Relaxed structures from a DFT study of these cases:
- Ti on In's site with added H near the interface of amorphous HfO2 on amorphous In3GaZn2O8
- Ti on In's site near the interface of amorphous HfO2 on amorphous In3GaZn2O8

They can include metastable forms and reference structures, such as a clean host or a free molecule. Learned potentials proposed many of the starting structures, and made any amorphous part.

A periodic cell (Ga10HHf40In29O160TiZn20, charge +1, net moment 1 μB), relaxed in HSE06:
261
Lattice="11 0 0 0 11 0 0 0 26.6804" pbc="T T T"
O 4.344 5.8 0.325
In 1.722 9.249 0.252
O 5.032 0.047 0.541
O 3.481 8.302 0.725
Ga 0.84 4.078 0.755
O 10.521 5.401 0.926
In 9.654 1.829 0.95
Zn 5.039 1.899 1.111
O 0.419 7.791 1.12
O 7.043 5.335 1.418
Zn 6.913 7.421 1.418
O 7.434 9.67 1.457
O 8.87 7.365 1.583
In 9.609 9.409 1.785
In 1.908 0.948 1.927
O 0.603 2.595 1.919
O 0.695 10.226 1.888
O 1.949 5.067 1.972
In 4.847 9.533 1.961
In 3.664 6.542 2.105
Zn 7.21 0.448 2.209
In 8.899 5.273 2.348
Zn 5.921 4.143 2.376
Ga 0.735 6.457 2.396
O 9.232 0.42 2.476
O 3.554 2.159 2.453
O 6.445 2.305 2.497
O 9.174 3.218 2.79
O 5.383 7.641 2.76
O 3.102 10.414 2.951
Zn 3.027 3.835 3.277
O 2.115 7.36 3.277
O 4.618 5.043 3.426
O 5.776 10.74 3.519
O 10.498 5.972 3.659
In 1.501 9.251 3.666
Zn 4.206 0.854 3.858
O 10.258 9.117 3.895
Zn 7.738 2.447 3.965
In 0.002 3.371 4.005
O 0.657 1.302 4.327
O 7.901 5.624 4.252
In 9.936 0.148 4.504
In 5.802 6.554 4.631
In 9.23 7.393 4.651
O 1.852 4.003 4.773
O 8.009 0.698 4.95
O 7.28 8.104 4.852
In 6.654 9.958 5.267
O 3.462 1.331 5.526
O 3.849 6.883 5.647
O 7.066 3.1 5.703
O 9.819 3.692 5.662
O 1.821 9.239 5.744
Ga 8.099 4.652 5.866
In 2.594 5.258 6.23
O 4.747 9.746 6.249
In 1.523 1.115 6.261
Ga 3.397 8.499 6.333
O 6.32 5.522 6.362
O 10.644 0.012 6.526
O 9.871 7.877 6.554
Ga 4.26 0.418 6.923
Zn 5.505 3.612 6.896
Zn 0.256 9.148 6.943
In 7.617 1.422 6.955
O 7.405 10.36 7.184
O 5.558 1.591 7.428
O 3.843 4.306 7.524
O 8.8 5.271 7.488
O 1.036 5.494 7.538
In 10.566 3.943 7.68
O 2.737 0.216 7.912
O 0.855 2.219 7.938
Ga 9.123 7.008 7.949
O 9.073 2.292 8.085
Zn 6.317 6.058 8.183
O 3.099 8.065 8.197
In 10.319 0.551 8.564
H 3.866 7.581 8.564
O 7.51 7.54 8.74
O 0.535 9.696 8.829
O 6.302 4.129 8.876
Zn 1.38 6.543 9.139
In 7.046 9.676 9.075
O 10.389 6.993 9.303
Zn 5.415 1.3 9.441
Zn 2.127 1.894 9.389
In 4.281 4.462 9.584
In 2.646 9.756 9.562
O 5 10.363 9.582
O 7.29 1.206 9.717
In 8.007 3.346 9.745
O 9.074 10.024 9.682
O 10.021 4.223 9.803
O 5.101 6.572 9.783
O 3.976 2.435 9.894
Ga 10.505 8.78 10.224
O 2.691 5.66 10.321
O 10.438 1.164 10.517
O 1.419 8.019 10.644
O 2.339 0.393 10.778
Ga 9.741 5.88 10.803
In 6.945 7.064 10.943
In 8.53 0.557 11.246
O 1.645 2.929 11.181
O 7.95 5.266 11.158
O 6.724 9.107 11.152
Ti 3.747 7.132 11.282
O 9.143 7.646 11.304
O 3.693 8.973 11.476
Ga 5.202 10.094 11.547
In 10.604 3.002 11.581
O 8.504 2.689 11.747
Zn 0.761 0.353 11.866
In 3.576 1.892 11.94
O 10.818 9.629 12.027
O 4.054 4.042 12.1
In 2.029 4.731 12.134
O 5.438 0.863 12.211
O 10.864 5.214 12.157
O 5.381 6.732 12.485
In 1.293 8.257 12.754
Zn 8.02 4.186 12.896
O 8.109 10.697 13.043
O 10.816 1.487 13.148
O 2.65 6.589 13.081
In 9.099 8.768 13.056
Ga 4.97 5.088 13.269
O 2.613 0.988 13.562
O 5.202 9.838 13.636
O 6.378 4.086 13.804
O 10.677 7.458 13.827
O 1.21 3.904 13.946
Zn 5.86 8.027 13.967
O 7.714 7.713 14.079
Hf 6.353 0.409 14.226
Zn 3.37 10.351 14.337
O 9.177 4.556 14.406
Hf 10.939 5.546 14.363
O 2.24 8.744 14.582
Zn 9.765 0.703 14.685
Hf 1.172 1.993 14.698
O 4.304 5.307 14.991
O 5.205 1.917 15.093
Hf 3.123 7.011 15.34
O 8.055 0.452 15.403
O 0.482 10.933 15.379
Zn 8.27 6.72 15.577
O 10.427 2.418 15.657
O 4.89 7.974 15.66
Hf 5.808 3.898 15.781
O 1.468 5.914 15.772
O 2.453 2.358 16.227
O 9.99 5.94 16.232
O 5.829 10.746 16.161
O 3.103 10.7 16.282
O 7.468 2.811 16.394
Hf 9.246 3.851 16.436
O 6.934 5.452 16.387
Hf 1.353 9.735 16.697
Hf 4.327 1.198 16.845
O 7.64 7.942 17.063
O 2.45 7.832 17.212
Hf 5.809 8.93 17.199
Hf 7.787 0.93 17.331
O 4.636 3.393 17.336
O 10.783 8.285 17.38
O 0.145 4.119 17.577
Hf 0.638 6.407 17.615
O 9.472 10.698 17.676
Hf 2.029 3.321 17.904
O 9.248 2.098 18.237
O 8.642 4.67 18.209
O 5.938 1.272 18.314
Hf 9.039 8.819 18.35
Hf 7.084 6.024 18.353
O 5.306 7.395 18.43
O 4.498 9.902 18.523
O 7.216 10.034 18.511
O 1.283 10.681 18.476
O 3.362 1.883 18.676
O 2.181 5.197 18.688
O 0.9 2.152 19.121
Hf 10.487 0.583 19.233
O 5.981 4.804 19.317
Hf 5.24 2.995 19.448
Hf 10.064 3.698 19.429
Hf 3.65 8.164 19.433
O 10.7 5.899 19.492
O 8.348 7.199 19.499
O 1.541 7.749 19.76
O 10.024 9.5 20
Hf 5.895 10.707 20.028
Hf 2.498 0.695 20.101
O 6.828 2.44 20.507
Hf 1.545 5.802 20.624
O 4.518 1.045 20.727
O 9.835 1.967 20.699
O 8.722 4.515 20.725
O 3.647 6.552 20.654
O 2.724 9.743 20.761
O 5.066 9.031 20.906
O 0.637 0.208 21.002
O 0.494 4.014 21.026
Hf 9.314 6.355 21.134
O 4.312 3.694 21.156
Hf 0.716 9.092 21.193
O 7.321 10.634 21.376
O 2.307 1.942 21.723
O 0.121 6.997 21.871
Hf 7.496 3.492 21.989
Hf 0.322 2.169 22.077
O 8.057 7.616 22.098
Hf 4.403 5.497 22.239
O 6.423 5.215 22.389
O 2.266 5.646 22.528
Hf 3.904 9.157 22.613
Hf 4.163 2.159 22.66
Hf 8.223 9.53 22.659
O 1.97 8.574 22.828
O 10.236 9.413 22.796
O 4.222 0.05 23.128
O 8.874 5.372 23.074
O 6.206 2.366 23.261
O 8.903 2.626 23.275
O 4.797 7.387 23.273
O 4.046 4.055 23.644
O 0.606 0.693 23.717
O 0.432 3.265 23.816
Hf 7.282 6.59 23.796
Hf 1.359 6.872 23.816
O 7.298 8.65 24.259
O 8.625 10.917 24.251
Hf 9.726 4.226 24.549
O 3.219 1.836 24.569
Hf 7.548 1.71 24.672
Hf 10.527 10.261 24.683
O 10.948 5.921 24.911
O 3.749 9.219 24.853
O 6.147 0.205 24.954
O 5.768 5.82 24.997
O 2.821 6.317 25.041
O 0.599 8.516 25.239
Hf 4.138 0.133 25.272
Hf 1.178 1.916 25.255
O 8.046 3.513 25.483
O 8.433 6.252 25.483
Hf 3.853 4.358 25.609
Hf 4.501 7.408 25.586
Hf 7.317 9.893 26.059
O 10.855 0.587 26.186
O 10.604 3.138 26.21
O 9.316 9.156 26.214
O 2.172 3.521 26.284
Zn 6.781 4.711 26.294
O 5.27 3.227 26.437
Hf 10.044 7.12 26.362
O 2.382 0.305 26.51
O 6.053 8.32 26.545
O 7.96 0.971 26.64
